Relaxed structures: Cmc21 Si2N2O(110) on R-3c LaAlO3(0001)

2 cells of Si2N2O(110) on 2 of LaAlO3(0001), with [1-10] along [2-1-10]; the film is strained by +2.5% and −4.5% in the plane and −0.1% along its normal. The learned potential PET-MAD placed the film on the substrate, for up to three pairs of terminations. DFT then relaxed up to 6 Å on each side of the interface, with the rest of the substrate held and the rest of the film rigid, and the same atoms of each slab alone.

The strained slab of Cmc21 Si2N2O(110) alone (32 N, 16 O and 32 Si atoms), relaxed in r2SCAN+rVV10:
80
Lattice="-2.6748 4.6329 0 -8.0244 -4.6329 0 0 0 30.24" pbc="T T F"
N -7.498 -0.189 6.549
N -3.486 2.127 6.549
Si -8.987 -0.604 6.97
Si -4.975 1.712 6.97
O -7.557 -4.238 7.099
O -3.545 -1.922 7.099
N -9.122 -2.077 7.763
N -5.11 0.24 7.763
Si -6.673 -0.402 7.991
Si -2.661 1.914 7.991
Si -7.786 -3.048 8.229
Si -3.774 -0.732 8.229
N -6.445 -2.056 8.518
N -2.433 0.261 8.518
O -7.438 0.444 9.201
O -3.426 2.76 9.201
Si -5.302 -2.717 9.646
Si -1.29 -0.4 9.646
N -8.08 -3.861 9.707
N -4.068 -1.545 9.707
N -5.991 -2.847 11.211
N -1.979 -0.531 11.211
Si -7.612 -3.338 11.275
Si -3.599 -1.021 11.275
O -8.616 -2.161 11.778
O -4.604 0.156 11.778
N -10.294 -0.038 12.373
N -6.281 2.279 12.373
Si -7.823 1.654 12.704
Si -3.811 3.971 12.704
Si -8.964 -1.004 12.872
Si -4.952 1.312 12.872
N -7.653 0.019 13.203
N -3.64 2.336 13.203
O -5.976 -2.094 13.794
O -1.963 0.223 13.794
Si -6.501 -0.639 14.308
Si -2.489 1.678 14.308
N -9.287 -1.788 14.37
N -5.275 0.529 14.37
Si -8.809 -1.273 15.933
N -7.184 -0.799 15.87
Si -4.796 1.043 15.933
N -3.172 1.517 15.87
O -9.811 -0.092 16.441
O -5.798 2.224 16.441
N -8.813 -2.602 17.037
N -4.801 -0.285 17.037
Si -6.343 -0.91 17.368
Si -2.331 1.407 17.368
Si -7.483 -3.569 17.535
Si -3.471 -1.252 17.535
N -6.172 -2.545 17.866
N -2.16 -0.228 17.866
O -7.17 -0.025 18.458
O -3.158 2.292 18.458
N -7.79 -4.366 19.027
N -3.778 -2.05 19.027
Si -7.691 1.43 18.966
Si -3.679 3.746 18.966
N -8.377 1.286 20.529
N -4.365 3.602 20.529
Si -7.329 -3.84 20.592
Si -3.317 -1.524 20.592
O -8.348 -2.655 21.05
O -4.336 -0.339 21.05
N -9.996 -0.533 21.71
N -5.984 1.784 21.71
Si -7.517 1.122 22.004
Si -3.505 3.438 22.004
Si -8.685 -1.551 22.248
Si -4.673 0.766 22.248
N -7.342 -0.524 22.455
N -3.33 1.792 22.455
O -5.752 -2.71 23.134
O -1.74 -0.394 23.134
Si -6.002 -1.134 23.257
Si -1.989 1.183 23.257
N -8.917 -2.364 23.695
N -4.905 -0.048 23.695
